Relaxed structures: TiCuAl

In TiCuAl, every Ti atom was replaced by Ni or Ta. Each began in the structure of TiCuAl, and the atoms and the lattice relaxed within its symmetry.

TiCuAl (Imma), spin-polarized, relaxed in SOGGA (VASP):
{"group": "Imma", "cell": {"a": 4.886, "b": 5.06, "c": 6.872}, "sites": [["Al", "4a", 0, 0, 0], ["Cu", "4d", 0.25, 0.25, 0.75], ["Ti", "4e", 0, 0.25, 0.3743]]}

TiCuAl (Imma), spin-polarized, relaxed in HSE06 (our DFT code):
{"group": "Imma", "cell": {"a": 4.969, "b": 5.1, "c": 6.932}, "sites": [["Al", "4a", 0, 0, 0], ["Cu", "4d", 0.25, 0.25, 0.75], ["Ti", "4e", 0, 0.25, 0.3744]]}

NiCuAl (Imma), unstable to distortion according to a learned potential, relaxed in SOGGA (VASP):
{"group": "Imma", "cell": {"a": 4.58, "b": 5.054, "c": 6.355}, "sites": [["Al", "4a", 0, 0, 0], ["Cu", "4d", 0.25, 0.25, 0.75], ["Ni", "4e", 0, 0.25, 0.3732]]}

NiCuAl (Imma), unstable to distortion according to a learned potential, relaxed in HSE06 (our DFT code):
{"group": "Imma", "cell": {"a": 4.626, "b": 5.138, "c": 6.362}, "sites": [["Al", "4a", 0, 0, 0], ["Cu", "4d", 0.25, 0.25, 0.75], ["Ni", "4e", 0, 0.25, 0.3693]]}

TaCuAl (Imma), relaxed in SOGGA (VASP):
{"group": "Imma", "cell": {"a": 4.889, "b": 5.022, "c": 6.892}, "sites": [["Al", "4a", 0, 0, 0], ["Cu", "4d", 0.25, 0.25, 0.75], ["Ta", "4e", 0, 0.25, 0.3729]]}

NiCuAl (Imma), held on the lattice of TiCuAl, relaxed in r2SCAN (our DFT code):
{"group": "Imma", "cell": {"a": 4.949, "b": 5.079, "c": 6.908}, "sites": [["Al", "4a", 0, 0, 0], ["Cu", "4d", 0.25, 0.25, 0.75], ["Ni", "4e", 0, 0.25, 0.3287]]}

NiCuAl (Imma), held on the lattice of TiCuAl, relaxed in PBEsol (our DFT code):
{"group": "Imma", "cell": {"a": 4.892, "b": 5.066, "c": 6.876}, "sites": [["Al", "4a", 0, 0, 0], ["Cu", "4d", 0.25, 0.25, 0.75], ["Ni", "4e", 0, 0.25, 0.3436]]}

NiCuAl (Imma), held on the lattice of TiCuAl, relaxed in SOGGA (VASP):
{"group": "Imma", "cell": {"a": 4.886, "b": 5.06, "c": 6.873}, "sites": [["Al", "4a", 0, 0, 0], ["Cu", "4d", 0.25, 0.25, 0.75], ["Ni", "4e", 0, 0.25, 0.3547]]}

NiCuAl (Imma), held on the lattice of TiCuAl, relaxed in HSE06 (our DFT code):
{"group": "Imma", "cell": {"a": 4.969, "b": 5.1, "c": 6.932}, "sites": [["Al", "4a", 0, 0, 0], ["Cu", "4d", 0.25, 0.25, 0.75], ["Ni", "4e", 0, 0.25, 0.3184]]}
